Relaxed structures from a DFT study of Cr on Ga's site at the As core of the 30° Shockley partial in GaAs (F-43m)

They can include metastable forms and reference structures, such as a clean host or a free molecule. Learned potentials proposed many of the starting structures, and made any amorphous part.

The defect in the dipole's cell (As288CrGa287, charge -1, net moment 4 μB), relaxed in r2SCAN:
576
Lattice="21.4436 -19.6645 0.9696 20.3312 19.6645 -0.8532 0 0 16.0337" pbc="T T T"
As 12.494 9.406 -0.356
Ga 28.724 10.232 -0.289
As 17.198 6.134 -0.182
As 24.153 6.122 -0.152
Ga 19.517 6.939 -0.15
Ga 26.459 6.939 -0.206
As 19.486 9.39 -0.163
As 26.428 9.389 -0.211
Ga 14.828 10.215 -0.23
Ga 21.802 10.199 -0.158
As 14.853 12.676 -0.204
Ga 24.104 13.458 -0.152
As 21.914 2.851 -0.071
Ga 17.261 3.683 -0.118
Ga 24.219 3.671 -0.097
As 21.796 12.648 -0.123
Ga 17.185 13.488 -0.131
As 24.113 15.898 -0.079
Ga 15.222 0.418 0.035
Ga 22.024 0.399 0.045
As 17.248 15.943 -0.045
Ga 19.581 16.775 -0.018
As 12.983 -0.446 0.102
Ga 26.859 -2.859 0.239
Ga 12.978 -2.905 0.265
As 29.293 -6.939 0.406
As 31.64 -3.584 0.396
Ga 10.725 -6.287 0.46
Ga 31.621 -6.067 0.498
As 10.748 -3.88 0.457
As 8.391 -7.001 0.592
Ga 6.076 -2.967 0.664
Ga 33.997 -2.806 0.863
As 6.19 -0.557 0.867
Ga 3.978 0.384 0.987
As 41.218 -0.427 1.104
Ga 38.933 0.412 1.163
As 4.267 2.841 1.238
As 34.16 -0.363 1.281
Ga 6.653 3.606 1.387
As 6.659 6.095 1.409
Ga 34.49 3.75 1.507
As 34.528 6.192 1.535
As 9.549 -0.529 1.601
Ga 8.989 6.925 1.572
Ga 11.329 10.257 1.621
As 11.431 2.82 1.708
As 32.191 2.996 1.675
As 13.695 6.138 1.726
Ga 29.91 7 1.67
As 29.892 9.439 1.69
Ga 13.738 3.68 1.799
As 27.624 6.136 1.79
Ga 16.02 6.949 1.807
As 16.003 9.406 1.787
As 22.965 9.39 1.843
Ga 18.327 10.215 1.839
Ga 25.275 10.209 1.803
As 25.27 12.658 1.833
As 18.434 2.859 1.911
As 25.383 2.855 1.911
Ga 20.746 3.671 1.921
Ga 27.68 3.68 1.85
As 20.682 6.124 1.863
Ga 22.995 6.938 1.854
As 18.338 12.67 1.876
Ga 20.658 13.487 1.893
As 23.218 -0.421 2.047
As 30.041 -0.408 1.955
Ga 11.744 0.386 2.019
Ga 25.518 0.402 2.009
As 20.706 15.941 1.978
Ga 23.023 16.773 1.962
As 16.274 -0.411 2.104
Ga 18.571 0.409 2.066
As 18.735 -16.789 2.213
Ga 21.052 -15.964 2.187
As 21.042 -3.687 2.188
Ga 16.401 -2.864 2.207
Ga 23.354 -2.872 2.192
As 21.113 -13.507 2.259
Ga 16.501 -12.668 2.313
Ga 23.438 -12.695 2.277
As 16.504 -10.218 2.332
As 23.455 -10.235 2.297
Ga 18.813 -9.406 2.292
Ga 25.78 -9.422 2.344
As 18.789 -6.953 2.271
As 25.769 -6.963 2.311
Ga 14.152 -6.148 2.341
Ga 21.102 -6.14 2.258
As 14.108 -3.695 2.289
As 28.05 -3.68 2.286
Ga 9.525 -2.905 2.346
Ga 30.371 -2.82 2.322
Ga 28.093 -6.136 2.382
Ga 32.168 0.656 2.377
As 30.452 -10.26 2.491
Ga 11.876 -9.431 2.461
As 11.858 -6.988 2.484
As 32.792 -6.931 2.538
Ga 7.239 -6.169 2.613
As 7.238 -3.729 2.655
Cr 7.519 0.407 2.743
Ga 35.134 -6.147 2.759
As 35.188 -3.689 2.844
Ga 37.545 -2.888 2.939
As 2.834 -0.43 2.987
Ga 0.556 0.414 3.034
As 37.786 -0.435 3.149
Ga 35.506 0.368 3.246
As 7.882 2.792 3.417
As 35.618 2.858 3.461
Ga 10.178 3.637 3.637
As 10.194 6.112 3.608
Ga 33.381 6.994 3.559
Ga 31.085 3.849 3.689
As 31.052 6.264 3.677
Ga 12.509 6.957 3.706
As 12.505 9.426 3.654
Ga 28.738 10.232 3.714
As 14.926 2.861 3.847
As 28.842 2.862 3.842
As 17.192 6.128 3.828
Ga 26.467 6.951 3.799
As 19.491 9.395 3.845
As 26.435 9.401 3.796
Ga 14.834 10.233 3.78
As 14.849 12.693 3.809
As 21.919 2.853 3.934
Ga 17.25 3.672 3.895
Ga 24.221 3.671 3.909
As 24.162 6.125 3.855
Ga 19.513 6.94 3.86
Ga 21.809 10.212 3.85
As 21.817 12.668 3.884
Ga 17.181 13.494 3.883
Ga 24.131 13.493 3.853
As 24.179 15.948 3.931
Ga 22.059 0.402 4.041
Ga 28.912 0.381 3.98
As 17.232 15.949 3.977
Ga 19.561 16.778 3.996
As 19.765 -0.418 4.06
As 26.627 -0.422 4.057
Ga 15.037 0.414 4.072
As 22.195 -16.788 4.183
Ga 17.582 -15.964 4.234
Ga 24.537 -15.976 4.201
As 17.574 -3.688 4.208
As 24.531 -3.695 4.221
Ga 19.876 -2.869 4.181
As 12.712 -0.426 4.16
As 17.644 -13.505 4.3
As 24.596 -13.513 4.28
Ga 19.956 -12.687 4.269
As 19.969 -10.229 4.293
Ga 15.351 -9.407 4.347
Ga 22.287 -9.416 4.295
As 15.326 -6.959 4.33
As 22.267 -6.96 4.272
Ga 17.63 -6.14 4.275
Ga 24.588 -6.149 4.299
Ga 12.921 -2.873 4.279
Ga 26.847 -2.867 4.255
Ga 26.931 -12.697 4.35
As 13.051 -10.235 4.431
As 26.955 -10.231 4.362
As 29.298 -6.933 4.413
As 10.608 -3.626 4.446
As 31.658 -3.581 4.401
Ga 29.288 -9.408 4.467
Ga 10.661 -6.109 4.464
Ga 31.628 -6.064 4.503
As 8.383 -6.986 4.595
Ga 6.147 -2.827 4.707
As 6.325 -0.366 4.805
Ga 34.038 -2.842 4.856
Ga 32.254 0.651 4.859
Ga 4.037 0.414 4.995
As 41.152 -0.422 5.132
Ga 38.866 0.414 5.205
As 4.264 2.878 5.231
As 34.377 -0.429 5.276
Ga 6.629 3.706 5.302
As 6.649 6.161 5.402
Ga 34.513 3.754 5.485
As 34.538 6.195 5.541
As 32.23 2.976 5.637
Ga 8.994 6.94 5.569
Ga 11.33 10.264 5.631
As 11.396 2.805 5.724
As 13.684 6.122 5.74
Ga 29.905 7.008 5.707
As 29.891 9.445 5.708
Ga 13.726 3.656 5.824
Ga 27.672 3.684 5.828
As 27.62 6.14 5.797
Ga 16.012 6.94 5.817
As 16 9.399 5.793
As 22.963 9.388 5.85
Ga 18.326 10.21 5.847
Ga 25.272 10.202 5.811
As 25.258 12.651 5.845
As 30.242 -0.35 5.948
As 18.439 2.858 5.916
As 25.377 2.855 5.919
Ga 20.75 3.671 5.927
As 20.684 6.123 5.869
Ga 22.996 6.937 5.858
As 18.342 12.666 5.88
Ga 20.662 13.487 5.897
As 16.294 -0.418 6.045
Ga 18.587 0.408 6.035
Ga 25.482 0.401 6.047
As 20.71 15.942 5.977
Ga 23.025 16.782 5.951
As 23.193 -0.425 6.073
As 18.719 -16.787 6.225
Ga 21.039 -15.96 6.194
As 21.039 -3.689 6.201
Ga 16.402 -2.87 6.198
Ga 23.35 -2.875 6.204
Ga 11.605 0.393 6.24
As 21.108 -13.503 6.267
Ga 16.508 -12.666 6.318
Ga 23.432 -12.686 6.28
As 16.507 -10.216 6.343
As 23.455 -10.227 6.304
Ga 18.816 -9.406 6.302
As 18.789 -6.953 6.283
As 25.777 -6.951 6.319
Ga 14.157 -6.156 6.333
Ga 21.101 -6.142 6.27
As 14.11 -3.704 6.262
As 28.074 -3.659 6.291
Ga 30.4 -2.783 6.321
Ga 11.876 -9.432 6.43
Ga 25.782 -9.412 6.353
As 11.858 -6.989 6.413
Ga 28.105 -6.122 6.389
As 30.454 -10.249 6.501
As 32.79 -6.926 6.551
Ga 7.225 -6.191 6.618
Ga 9.515 -2.987 6.589
As 7.214 -3.749 6.684
Ga 35.13 -6.142 6.78
As 35.173 -3.684 6.882
Ga 7.291 0.434 6.926
Ga 37.524 -2.875 6.961
As 2.823 -0.418 6.955
Ga 0.552 0.423 7.015
As 9.485 -0.596 7.227
As 37.703 -0.415 7.206
Ga 35.409 0.446 7.336
As 7.755 2.847 7.333
As 35.601 2.904 7.482
Ga 10.143 3.599 7.643
As 10.156 6.083 7.616
Ga 33.375 6.997 7.562
Ga 31.088 3.728 7.674
As 31.073 6.18 7.673
Ga 12.488 6.935 7.713
As 12.495 9.41 7.661
Ga 28.724 10.231 7.721
As 28.815 2.885 7.839
As 17.199 6.134 7.836
Ga 26.46 6.938 7.81
As 26.428 9.389 7.804
Ga 14.829 10.217 7.786
As 14.854 12.678 7.814
Ga 28.999 0.441 7.913
As 14.953 2.855 7.855
As 21.915 2.85 7.945
Ga 17.264 3.682 7.901
Ga 24.219 3.67 7.919
As 24.154 6.122 7.864
Ga 19.518 6.942 7.867
As 19.491 9.396 7.855
Ga 21.807 10.209 7.859
As 21.806 12.662 7.894
Ga 17.185 13.489 7.887
Ga 24.116 13.481 7.863
As 24.136 15.933 7.938
As 26.699 -0.411 8.033
As 17.246 15.944 7.974
Ga 19.577 16.778 8.001
As 12.957 -0.454 8.127
As 19.724 -0.417 8.074
Ga 15.205 0.414 8.055
Ga 22.025 0.397 8.059
As 22.193 -16.782 8.185
Ga 24.53 -15.954 8.195
As 17.559 -3.686 8.216
As 24.541 -3.687 8.227
Ga 19.864 -2.869 8.19
Ga 17.582 -15.958 8.251
As 17.642 -13.5 8.312
As 24.591 -13.497 8.287
Ga 19.956 -12.685 8.28
As 19.972 -10.228 8.303
Ga 22.29 -9.414 8.306
As 15.313 -6.959 8.338
As 22.274 -6.958 8.281
Ga 17.62 -6.139 8.284
Ga 24.594 -6.143 8.307
Ga 12.981 -2.914 8.283
Ga 26.86 -2.859 8.255
Ga 26.925 -12.686 8.363
As 13.03 -10.218 8.434
As 26.952 -10.223 8.376
Ga 15.34 -9.41 8.355
As 29.294 -6.932 8.425
As 31.641 -3.582 8.414
Ga 29.286 -9.406 8.477
Ga 10.728 -6.297 8.467
Ga 31.622 -6.063 8.516
As 10.749 -3.888 8.458
As 8.39 -7 8.595
Ga 6.1 -2.895 8.721
Ga 33.997 -2.804 8.88
As 6.13 -0.424 8.886
Ga 3.893 0.439 9.003
As 41.201 -0.424 9.134
Ga 38.92 0.414 9.189
As 4.22 2.883 9.241
As 34.161 -0.362 9.299
Ga 6.587 3.68 9.322
As 6.639 6.141 9.411
Ga 34.491 3.75 9.524
As 34.528 6.193 9.551
Ga 8.984 6.928 9.585
Ga 11.328 10.255 9.639
As 11.428 2.811 9.707
As 32.191 2.997 9.692
As 13.69 6.131 9.742
Ga 29.911 6.995 9.683
As 29.894 9.433 9.698
As 9.571 -0.617 9.758
Ga 13.743 3.674 9.818
As 27.624 6.133 9.805
Ga 16.017 6.946 9.825
As 16.001 9.403 9.804
Ga 25.273 10.202 9.818
As 25.264 12.652 9.847
As 18.437 2.857 9.928
As 25.383 2.854 9.927
Ga 20.748 3.67 9.937
Ga 27.68 3.678 9.866
As 20.683 6.123 9.879
Ga 22.994 6.936 9.87
As 22.963 9.388 9.859
Ga 18.326 10.214 9.856
As 18.339 12.669 9.893
Ga 20.659 13.487 9.91
As 30.04 -0.407 9.972
Ga 25.519 0.401 10.025
As 20.706 15.942 9.995
Ga 23.024 16.772 9.975
As 16.28 -0.416 10.112
As 23.219 -0.423 10.062
Ga 11.759 0.393 10.065
Ga 18.576 0.407 10.078
As 18.73 -16.787 10.232
Ga 21.045 -15.958 10.204
As 21.042 -3.689 10.204
Ga 16.408 -2.869 10.221
Ga 23.355 -2.874 10.209
As 21.109 -13.503 10.278
Ga 16.502 -12.669 10.33
Ga 23.432 -12.687 10.295
As 16.504 -10.219 10.349
As 23.452 -10.23 10.317
Ga 18.814 -9.407 10.309
As 18.79 -6.954 10.287
As 25.767 -6.957 10.333
Ga 21.103 -6.142 10.275
As 14.116 -3.706 10.301
As 28.05 -3.678 10.305
Ga 30.371 -2.819 10.34
Ga 25.777 -9.415 10.367
Ga 14.158 -6.158 10.354
Ga 28.093 -6.134 10.402
Ga 9.553 -3.008 10.394
Ga 32.168 0.657 10.394
As 30.45 -10.258 10.51
Ga 11.879 -9.442 10.471
As 11.865 -7.002 10.489
As 32.791 -6.932 10.556
Ga 7.236 -6.201 10.619
As 7.249 -3.759 10.667
Ga 35.133 -6.148 10.776
Ga 7.484 0.409 10.768
As 35.186 -3.69 10.862
Ga 37.542 -2.888 10.957
As 2.821 -0.429 11.009
Ga 0.541 0.418 11.064
As 37.781 -0.435 11.174
Ga 35.501 0.369 11.268
As 7.799 2.818 11.315
As 35.617 2.859 11.48
Ga 10.174 3.581 11.64
As 10.165 6.069 11.621
Ga 33.38 6.993 11.576
Ga 31.084 3.85 11.707
As 31.051 6.265 11.694
Ga 12.492 6.93 11.722
As 12.494 9.406 11.67
Ga 28.741 10.215 11.724
As 17.191 6.126 11.845
Ga 26.466 6.946 11.815
As 26.434 9.395 11.81
Ga 14.825 10.221 11.796
As 14.844 12.684 11.825
As 14.931 2.855 11.863
As 28.842 2.862 11.859
Ga 17.254 3.671 11.912
Ga 24.221 3.669 11.925
As 24.161 6.122 11.87
Ga 19.513 6.938 11.876
As 19.49 9.393 11.862
Ga 21.808 10.209 11.868
As 21.816 12.664 11.901
Ga 17.177 13.489 11.9
Ga 24.131 13.483 11.872
As 24.178 15.938 11.944
Ga 28.91 0.381 11.997
As 21.92 2.852 11.951
As 17.23 15.944 11.993
Ga 19.559 16.774 12.014
As 19.769 -0.419 12.073
As 26.625 -0.422 12.074
Ga 15.065 0.409 12.086
Ga 22.062 0.401 12.056
As 22.187 -16.785 12.203
Ga 24.521 -15.962 12.224
As 17.576 -3.69 12.225
As 24.529 -3.694 12.24
Ga 19.878 -2.871 12.198
As 12.749 -0.441 12.174
Ga 17.582 -15.963 12.255
As 17.642 -13.504 12.32
As 24.589 -13.505 12.304
Ga 19.955 -12.686 12.291
As 19.968 -10.228 12.314
Ga 22.286 -9.416 12.318
As 15.327 -6.963 12.348
As 22.266 -6.96 12.292
Ga 17.631 -6.142 12.292
Ga 24.587 -6.149 12.321
Ga 12.942 -2.89 12.294
Ga 26.846 -2.866 12.273
Ga 26.925 -12.698 12.378
As 13.05 -10.236 12.449
As 26.954 -10.232 12.385
Ga 15.35 -9.41 12.364
As 29.297 -6.935 12.432
As 31.656 -3.583 12.419
Ga 29.286 -9.411 12.488
Ga 10.677 -6.153 12.48
Ga 31.627 -6.066 12.521
As 10.644 -3.682 12.474
As 8.39 -7.008 12.6
Ga 6.168 -2.91 12.722
As 6.404 -0.451 12.826
Ga 34.036 -2.844 12.874
Ga 32.251 0.652 12.879
Ga 4.085 0.4 12.97
As 41.151 -0.426 13.159
Ga 38.865 0.415 13.228
As 4.258 2.859 13.242
As 34.372 -0.429 13.296
Ga 6.614 3.647 13.336
As 6.655 6.117 13.412
Ga 34.511 3.756 13.504
As 34.536 6.196 13.561
Ga 8.992 6.92 13.592
Ga 11.327 10.254 13.647
As 11.393 2.789 13.738
As 32.228 2.978 13.656
Ga 29.904 7.009 13.725
As 29.89 9.444 13.727
Ga 13.725 3.652 13.834
Ga 27.671 3.685 13.845
As 13.68 6.116 13.756
As 27.619 6.14 13.815
Ga 16.009 6.937 13.833
As 15.997 9.396 13.81
Ga 25.27 10.193 13.827
As 18.441 2.857 13.933
As 25.376 2.855 13.937
Ga 20.751 3.67 13.944
As 20.684 6.121 13.886
Ga 22.995 6.933 13.874
As 22.96 9.383 13.866
Ga 18.324 10.207 13.863
As 25.258 12.638 13.862
As 18.34 12.663 13.896
Ga 20.661 13.484 13.914
As 30.239 -0.35 13.966
As 20.712 15.939 13.99
Ga 23.031 16.774 13.968
As 16.31 -0.419 14.062
As 23.191 -0.424 14.092
Ga 18.598 0.408 14.05
Ga 25.481 0.402 14.065
As 18.722 -16.787 14.246
Ga 21.044 -15.962 14.222
As 21.038 -3.688 14.22
Ga 16.409 -2.871 14.216
Ga 23.349 -2.874 14.223
Ga 11.644 0.378 14.233
As 21.109 -13.505 14.289
Ga 16.506 -12.665 14.338
Ga 23.434 -12.691 14.311
As 23.456 -10.231 14.327
Ga 18.814 -9.405 14.322
As 18.787 -6.952 14.302
As 25.777 -6.957 14.34
Ga 21.099 -6.141 14.289
As 14.118 -3.707 14.286
As 28.073 -3.661 14.308
Ga 30.398 -2.784 14.338
As 16.504 -10.215 14.363
Ga 25.784 -9.42 14.379
As 11.863 -6.997 14.444
Ga 14.159 -6.158 14.352
Ga 28.103 -6.123 14.407
As 30.452 -10.265 14.516
Ga 11.876 -9.438 14.453
As 32.788 -6.933 14.566
Ga 7.235 -6.235 14.629
Ga 9.534 -3.032 14.59
As 7.236 -3.81 14.693
Ga 35.127 -6.147 14.796
As 35.172 -3.688 14.898
Ga 37.523 -2.877 14.977
As 2.878 -0.428 14.954
Ga 0.592 0.414 15.023
Ga 7.348 0.374 14.974
As 9.549 -0.638 15.141
As 37.701 -0.418 15.224
Ga 35.408 0.446 15.354
As 7.768 2.803 15.363
As 35.601 2.904 15.499
As 10.157 6.069 15.635
Ga 33.373 6.999 15.583
Ga 10.153 3.579 15.672
Ga 31.086 3.731 15.693
As 31.071 6.183 15.693
Ga 12.486 6.93 15.731
Ga 28.997 0.441 15.93
As 14.951 2.858 15.871
As 28.814 2.886 15.857
As 19.723 -0.415 16.095
As 26.698 -0.41 16.051
As 22.21 -16.791 16.206
Ga 24.555 -15.984 16.24
As 17.558 -3.683 16.238
As 24.54 -3.687 16.244
Ga 19.863 -2.867 16.209
Ga 17.583 -15.959 16.269
As 17.642 -13.5 16.33
As 24.602 -13.522 16.308
Ga 19.955 -12.685 16.3
As 19.972 -10.228 16.321
Ga 22.289 -9.414 16.325
As 22.273 -6.957 16.298
Ga 17.617 -6.137 16.303
Ga 24.593 -6.143 16.324
Ga 26.942 -12.728 16.392
As 26.959 -10.253 16.394
Ga 15.338 -9.407 16.375
As 15.311 -6.956 16.361
As 13.028 -10.216 16.459
Ga 29.286 -9.415 16.494
